Relaxed surfaces of Nb4SiC2 (Cmcm)

Miller indices refer to the conventional cell with roughly a = 3.3 Å, b = 10.5 Å, c = 11.2 Å. A slab's termination, or an adsorbate's site, needn't be the most stable one. Unless it was free, the lattice is the bulk crystal's, which may come from another functional.

A (130) slab with O added as an adsorbate (C16Nb32OSi8), relaxed in r2SCAN with the first 32 atoms held:
57
Lattice="7.1963 0 0 0 11.081 0 0 0 23.5052" pbc="T T F"
Si 6.758 8.311 5.974
Nb 2.079 8.311 6.454
Nb 4.649 6.759 6.577
Nb 4.649 9.862 6.577
C 2.513 6.201 6.673
C 2.513 10.421 6.673
C 5.381 0.726 7.035
C 5.381 4.815 7.035
Nb 0.329 5.595 7.071
Nb 0.329 11.027 7.071
Si 1.186 2.77 7.265
Nb 3.295 1.202 7.438
Nb 3.295 4.339 7.438
Nb 5.87 2.77 7.577
Si 4.48 8.311 8.55
Nb 7.004 8.311 8.614
Nb 2.415 6.757 8.892
Nb 2.415 9.864 8.892
C 0.275 6.222 9.105
C 0.275 10.4 9.105
Nb 5.291 5.6 9.327
Nb 5.291 11.022 9.327
C 3.142 0.714 9.53
C 3.142 4.826 9.53
Nb 1.015 1.252 9.787
Nb 1.015 4.288 9.787
Nb 3.645 2.77 9.971
Si 6.145 2.77 10.052
Si 2.204 8.311 10.953
Nb 4.703 8.311 11.034
Nb 0.136 6.793 11.218
Nb 0.136 9.829 11.218
C 5.203 6.243 11.481
C 5.203 10.378 11.481
Nb 3.049 0.069 11.681
Nb 3.049 5.471 11.681
C 0.866 0.683 11.896
C 0.866 4.858 11.896
Nb 5.919 1.239 12.116
Nb 5.919 4.302 12.116
Nb 1.331 2.77 12.358
Si 3.837 2.77 12.446
Nb 2.465 8.311 13.453
Nb 5.04 6.726 13.564
Nb 5.04 9.895 13.564
Si 7.144 8.311 13.69
Nb 0.86 0.133 13.941
Nb 0.86 5.407 13.941
C 2.958 6.269 13.987
C 2.958 10.353 13.987
C 5.879 0.633 14.262
C 5.879 4.907 14.262
Nb 3.705 1.272 14.472
Nb 3.705 4.268 14.472
Nb 6.199 2.77 14.672
Si 1.497 2.77 14.974
O 4.529 2.77 15.747

A (130) slab with O added as an adsorbate (C16Nb32OSi8), relaxed in HSE06+D4 with the first 32 atoms held:
57
Lattice="7.1963 0 0 0 11.081 0 0 0 23.5052" pbc="T T F"
Si 6.758 8.311 5.974
Nb 2.079 8.311 6.454
Nb 4.649 6.759 6.577
Nb 4.649 9.862 6.577
C 2.513 6.201 6.673
C 2.513 10.421 6.673
C 5.381 0.726 7.035
C 5.381 4.815 7.035
Nb 0.329 5.595 7.071
Nb 0.329 11.027 7.071
Si 1.186 2.77 7.265
Nb 3.295 1.202 7.438
Nb 3.295 4.339 7.438
Nb 5.87 2.77 7.577
Si 4.48 8.311 8.55
Nb 7.004 8.311 8.614
Nb 2.415 6.757 8.892
Nb 2.415 9.864 8.892
C 0.275 6.222 9.105
C 0.275 10.4 9.105
Nb 5.291 5.6 9.327
Nb 5.291 11.022 9.327
C 3.142 0.714 9.53
C 3.142 4.826 9.53
Nb 1.015 1.252 9.787
Nb 1.015 4.288 9.787
Nb 3.645 2.77 9.971
Si 6.145 2.77 10.052
Si 2.204 8.311 10.953
Nb 4.703 8.311 11.034
Nb 0.136 6.793 11.218
Nb 0.136 9.829 11.218
C 5.197 6.247 11.455
C 5.197 10.374 11.455
Nb 3.034 0.071 11.658
Nb 3.034 5.469 11.658
C 0.856 0.687 11.861
C 0.856 4.853 11.861
Nb 5.91 1.225 12.075
Nb 5.91 4.315 12.075
Nb 1.314 2.77 12.302
Si 3.832 2.77 12.409
Nb 2.445 8.311 13.429
Nb 5.016 6.717 13.522
Nb 5.016 9.905 13.522
Si 7.117 8.311 13.628
Nb 0.839 0.138 13.884
Nb 0.839 5.402 13.884
C 2.94 6.268 13.935
C 2.94 10.354 13.935
C 5.858 0.638 14.2
C 5.858 4.902 14.2
Nb 3.689 1.27 14.407
Nb 3.689 4.27 14.407
Nb 6.167 2.77 14.588
Si 1.47 2.77 14.893
O 4.511 2.77 15.662
